Relaxed crystal structures

Ba3MoOSe4 (P4/mmm), relaxed in r2SCAN:
{"group": "P4/mmm", "cell": {"a": 7.672, "c": 3.945}, "sites": [["Ba", "1a", 0, 0, 0], ["Ba", "2f", 0, 0.5, 0], ["Mo", "1d", 0.5, 0.5, 0.5], ["O", "1c", 0.5, 0.5, 0], ["Se", "4k", 0.2515, 0.2515, 0.5]]}

Ba3MoOSe4 (Pnma), relaxed in r2SCAN:
{"group": "Pnma", "cell": {"a": 12.351, "b": 10.448, "c": 8.254}, "sites": [["Ba", "8d", 0.1907, -0.0392, 0.0657], ["Ba", "4c", -0.0342, 0.25, 0.3726], ["Mo", "4c", 0.0626, 0.25, 0.8542], ["O", "4c", -0.0275, 0.25, 0.0207], ["Se", "4c", 0.2655, 0.25, 0.8627], ["Se", "8d", 0.0446, 0.0475, 0.7108], ["Se", "4c", 0.2199, 0.25, 0.3086]]}

Ba3MoOSe4 (Pnma), relaxed in r2SCAN:
{"group": "Pnma", "cell": {"a": 15.511, "b": 7.845, "c": 8.253}, "sites": [["Ba", "4c", 0.8952, 0.25, 0.9952], ["Ba", "4c", 0.3542, 0.25, 0.0079], ["Ba", "4c", 0.1203, 0.25, 0.3713], ["Mo", "4c", 0.6265, 0.25, 0.6596], ["O", "4c", 0.6179, 0.25, 0.4531], ["Se", "8d", 0.4815, -0.031, 0.229], ["Se", "8d", 0.2606, 0.5281, 0.2497]]}

Ba3MoOSe4 (P-1), relaxed in r2SCAN:
{"group": "P-1", "cell": {"a": 6.766, "b": 6.78, "c": 47.642, "alpha": 92.27, "beta": 92.01, "gamma": 91}, "sites": [["Mo", "2i", 0.2668, 0.0753, -0.0057], ["Mo", "2i", -0.0561, 0.2644, 0.0098], ["Mo", "2i", 0.0659, -0.039, 0.0387], ["Se", "2i", -0.2582, 0.1489, 0.0491], ["Se", "2i", -0.134, -0.371, 0.0334], ["Se", "2i", 0.2741, 0.2809, 0.0396], ["Se", "2i", 0.3726, -0.2276, 0.0229], ["Se", "2i", 0.0632, -0.0619, 0.0972], ["Se", "2i", 0.546, 0.4572, 0.1049], ["Ba", "2i", 0.5445, -0.0663, 0.1006], ["Ba", "2i", 0.0442, 0.4414, 0.0984], ["Ba", "2i", 0.066, -0.0378, 0.1689], ["Ba", "2i", 0.5647, 0.4624, 0.1705], ["Se", "2i", 0.5666, -0.0364, 0.1695], ["Se", "2i", 0.064, 0.4618, 0.1687], ["Se", "2i", 0.0829, -0.0172, 0.2381], ["Se", "2i", 0.5834, 0.4829, 0.2399], ["Ba", "2i", 0.583, -0.0175, 0.239], ["Ba", "2i", 0.083, 0.4829, 0.2385], ["Ba", "2i", 0.0993, 0.0038, 0.3082], ["Ba", "2i", 0.6016, 0.5012, 0.3087], ["Se", "2i", 0.5993, 0.001, 0.3084], ["Se", "2i", 0.1017, 0.5041, 0.308], ["Se", "2i", 0.1124, 0.0268, 0.3776], ["Se", "2i", 0.6218, 0.5153, 0.3776], ["Ba", "2i", 0.6143, 0.0178, 0.3777], ["Ba", "2i", 0.1215, 0.5265, 0.3765], ["Ba", "2i", 0.1086, 0.0305, 0.4493], ["Ba", "2i", 0.6172, 0.5168, 0.4495], ["Mo", "2i", 0.6067, 0.0131, 0.4541], ["O", "2i", 0.7541, 0.1599, 0.4324], ["O", "2i", 0.4652, -0.1333, 0.4291], ["O", "2i", 0.4492, 0.1798, 0.4713], ["O", "2i", 0.7736, -0.1331, 0.4729], ["Se", "2i", 0.107, 0.5269, 0.4456], ["Se", "2i", 0.263, 0.6749, 0.4867]]}

Ba3MoOSe4 (P-1), relaxed in r2SCAN:
{"group": "P-1", "cell": {"a": 6.758, "b": 10.126, "c": 32.336, "alpha": 86.99, "beta": 86.44, "gamma": 76.65}, "sites": [["Mo", "2i", 0.3044, -0.0046, 0.0012], ["Mo", "2i", 0.4714, 0.2866, 0.0034], ["Mo", "2i", 0.8706, 0.3388, -0.0051], ["Se", "2i", 0.4571, 0.1021, 0.0579], ["Se", "2i", 0.9561, 0.1136, 0.0382], ["Se", "2i", 0.6024, 0.4576, 0.0451], ["Se", "2i", 0.1273, 0.4197, 0.0415], ["Se", "2i", 0.7811, 0.7691, 0.0448], ["Se", "2i", 0.2808, 0.8001, 0.0548], ["Ba", "2i", 0.8786, -0.0589, 0.1175], ["Ba", "2i", 0.1312, 0.3011, 0.1427], ["Ba", "2i", 0.5383, 0.6048, 0.134], ["Se", "2i", 0.6447, 0.2538, 0.1617], ["Se", "2i", 1.0357, 0.6225, 0.1461], ["Ba", "2i", 0.3658, 0.0197, 0.2426], ["Ba", "2i", 0.5794, 0.3818, 0.2521], ["Ba", "2i", 0.9811, 0.6775, 0.2415], ["Se", "2i", 0.0906, 0.3365, 0.2482], ["Se", "2i", 0.4774, 0.695, 0.2371], ["Mo", "2i", 0.8691, 0.0419, 0.2201], ["O", "2i", 1.0748, 0.0659, 0.1834], ["O", "2i", 0.7521, -0.0746, 0.1985], ["O", "2i", 1.0193, -0.059, 0.2586], ["O", "2i", 0.6789, 0.125, 0.2589], ["Ba", "2i", 0.8067, 0.0227, 0.339], ["Ba", "2i", 0.1082, 0.3493, 0.3492], ["Ba", "2i", 0.4502, 0.6885, 0.3463], ["Se", "2i", 0.3069, 0.0177, 0.3455], ["Se", "2i", 0.6071, 0.3555, 0.3506], ["Se", "2i", 0.9513, 0.684, 0.3446], ["Ba", "2i", 0.2663, 0.0067, 0.4487], ["Ba", "2i", 0.5942, 0.3381, 0.4505], ["Ba", "2i", 0.9278, 0.6751, 0.4474], ["Se", "2i", 0.7677, 0.0069, 0.4464], ["Se", "2i", 0.0932, 0.3394, 0.4505], ["Se", "2i", 0.4285, 0.6739, 0.4475]]}

Ba3MoOSe4 (P-1), relaxed in r2SCAN:
{"group": "P-1", "cell": {"a": 6.773, "b": 6.775, "c": 48.4, "alpha": 86.97, "beta": 88.08, "gamma": 89.55}, "sites": [["Mo", "2i", 0.2671, 0.0806, -0.0069], ["Mo", "2i", -0.0606, 0.2544, 0.0117], ["Mo", "2i", 0.0654, -0.0774, 0.0367], ["Se", "2i", -0.2542, 0.0878, 0.0536], ["Se", "2i", -0.1291, -0.3947, 0.0326], ["Se", "2i", 0.2564, 0.2461, 0.0385], ["Se", "2i", 0.375, -0.2549, 0.0169], ["Se", "2i", 0.2167, -0.2131, 0.0836], ["Se", "2i", 0.068, -0.0942, 0.1256], ["Ba", "2i", 0.5762, -0.0871, 0.1211], ["Ba", "2i", 0.064, 0.4047, 0.1217], ["Mo", "2i", 0.5624, 0.4162, 0.1174], ["O", "2i", 0.7266, 0.5768, 0.0987], ["O", "2i", 0.4044, 0.2612, 0.1005], ["O", "2i", 0.7103, 0.2579, 0.1388], ["O", "2i", 0.4187, 0.5524, 0.1409], ["Ba", "2i", 0.0765, -0.1391, 0.1933], ["Ba", "2i", 0.5695, 0.3682, 0.1926], ["Se", "2i", 0.5764, -0.1303, 0.1925], ["Se", "2i", 0.0678, 0.3618, 0.1923], ["Se", "2i", 0.0582, -0.162, 0.2608], ["Se", "2i", 0.5557, 0.3404, 0.2606], ["Ba", "2i", 0.558, -0.1596, 0.2605], ["Ba", "2i", 0.0558, 0.3384, 0.2605], ["Ba", "2i", 0.041, -0.1866, 0.3291], ["Ba", "2i", 0.5404, 0.314, 0.329], ["Se", "2i", 0.5411, -0.1859, 0.329], ["Se", "2i", 0.0403, 0.3134, 0.329], ["Se", "2i", 0.0246, -0.2119, 0.3974], ["Se", "2i", 0.5243, 0.2883, 0.3974], ["Ba", "2i", 0.5246, -0.2117, 0.3974], ["Ba", "2i", 0.0244, 0.2881, 0.3974], ["Ba", "2i", 0.0082, -0.2373, 0.4658], ["Ba", "2i", 0.5081, 0.2628, 0.4658], ["Se", "2i", 0.5082, -0.2372, 0.4658], ["Se", "2i", 0.0081, 0.2627, 0.4658]]}

Ba3MoOSe4 (P-1), relaxed in r2SCAN:
{"group": "P-1", "cell": {"a": 6.722, "b": 6.837, "c": 48.483, "alpha": 91.82, "beta": 94.09, "gamma": 91.42}, "sites": [["Mo", "2i", 0.2668, 0.0774, -0.0059], ["Mo", "2i", -0.0499, 0.2581, 0.0118], ["Mo", "2i", 0.0841, -0.0545, 0.0371], ["Se", "2i", -0.2327, 0.1273, 0.0515], ["Se", "2i", -0.1206, -0.378, 0.0313], ["Se", "2i", 0.288, 0.2634, 0.0405], ["Se", "2i", 0.3809, -0.2385, 0.0187], ["Ba", "2i", 0.6787, 0.7571, 0.0931], ["Se", "2i", 0.1848, -0.1148, 0.0904], ["Se", "2i", 0.1093, -0.4454, 0.1005], ["Se", "2i", -0.2084, -0.1058, 0.1588], ["Ba", "2i", 0.2928, -0.076, 0.161], ["Ba", "2i", -0.15, 0.3955, 0.1602], ["Mo", "2i", 0.343, 0.4085, 0.1462], ["O", "2i", 0.5433, 0.4944, 0.1268], ["O", "2i", 0.1612, 0.2276, 0.1349], ["O", "2i", 0.4835, 0.2751, 0.1717], ["O", "2i", 0.2279, 0.5643, 0.1706], ["Ba", "2i", -0.1506, -0.0692, 0.2271], ["Ba", "2i", 0.3664, 0.4371, 0.2251], ["Se", "2i", 0.3485, -0.0604, 0.228], ["Se", "2i", -0.1323, 0.4316, 0.2274], ["Se", "2i", -0.1094, -0.05, 0.2953], ["Se", "2i", 0.3958, 0.4522, 0.2941], ["Ba", "2i", 0.391, -0.0478, 0.2953], ["Ba", "2i", -0.1042, 0.4501, 0.2951], ["Ba", "2i", -0.0717, -0.0328, 0.3635], ["Ba", "2i", 0.4295, 0.4677, 0.3631], ["Se", "2i", 0.4281, -0.0321, 0.3635], ["Se", "2i", -0.0702, 0.4671, 0.3634], ["Se", "2i", -0.0357, -0.0164, 0.4317], ["Se", "2i", 0.4646, 0.4838, 0.4315], ["Ba", "2i", 0.4643, -0.0162, 0.4317], ["Ba", "2i", -0.0354, 0.4836, 0.4317], ["Ba", "1b", 0, 0, 0.5], ["Ba", "1h", 0.5, 0.5, 0.5], ["Se", "1f", 0.5, 0, 0.5], ["Se", "1g", 0, 0.5, 0.5]]}

Ba3MoOSe4 (Cm), relaxed in r2SCAN:
{"group": "Cm", "cell": {"a": 9.509, "b": 15.455, "c": 7.023, "beta": 94.31}, "sites": [["Ba", "2a", 0, 0, 0], ["Ba", "2a", 0.1836, 0, 0.4488], ["Ba", "4b", 0.2214, 0.2542, 0.4423], ["Ba", "4b", 0.3198, 0.1887, 0.9876], ["Mo", "2a", 0.5785, 0, 0.7321], ["Mo", "2a", 0.6297, 0, 0.2931], ["O", "4b", 0.1612, 0.1302, 0.2207], ["Se", "2a", 0.3426, 0, 0.8745], ["Se", "2a", 0.822, 0, 0.5146], ["Se", "4b", 0.0159, 0.1712, 0.7172], ["Se", "4b", 0.1703, 0.3921, 0.0247], ["Se", "4b", 0.4832, 0.1074, 0.4614]]}

Ba3MoSe5 (P-62m), relaxed in r2SCAN:
{"group": "P-62m", "cell": {"a": 9.597, "c": 6.363}, "sites": [["Ba", "3f", 0.3823, 0, 0], ["Ba", "3g", 0.6181, 0, 0.5], ["Mo", "2e", 0, 0, 0.2295], ["Se", "3f", 0.7718, 0, 0], ["Se", "3g", 0.2179, 0, 0.5], ["Se", "4h", "1/3", "2/3", 0.2501]]}

Ba3MoOSe4 (C2/m), relaxed in r2SCAN:
{"group": "C2/m", "cell": {"a": 14.71, "b": 6.704, "c": 21.776, "beta": 94.59}, "sites": [["Ba", "4i", 0.0407, 0, 0.3982], ["Ba", "4i", 0.1024, 0, 0.174], ["Ba", "4i", 0.172, 0, 0.8776], ["Ba", "4i", 0.2715, 0, 0.6751], ["Ba", "4i", 0.3431, 0, 0.4635], ["Ba", "4i", 0.4264, 0, 0.2689], ["Mo", "4g", 0, 0.2176, 0], ["Mo", "4i", 0.4755, 0, 0.0861], ["O", "8j", 0.0194, 0.2121, 0.9088], ["Se", "4i", 0.075, 0, 0.7381], ["Se", "4i", 0.1377, 0, 0.0227], ["Se", "4i", 0.1557, 0, 0.5374], ["Se", "4i", 0.2257, 0, 0.3241], ["Se", "4i", 0.3232, 0, 0.1377], ["Se", "4i", 0.3785, 0, 0.9794], ["Se", "4i", 0.3956, 0, 0.8145], ["Se", "4i", 0.4574, 0, 0.5983]]}
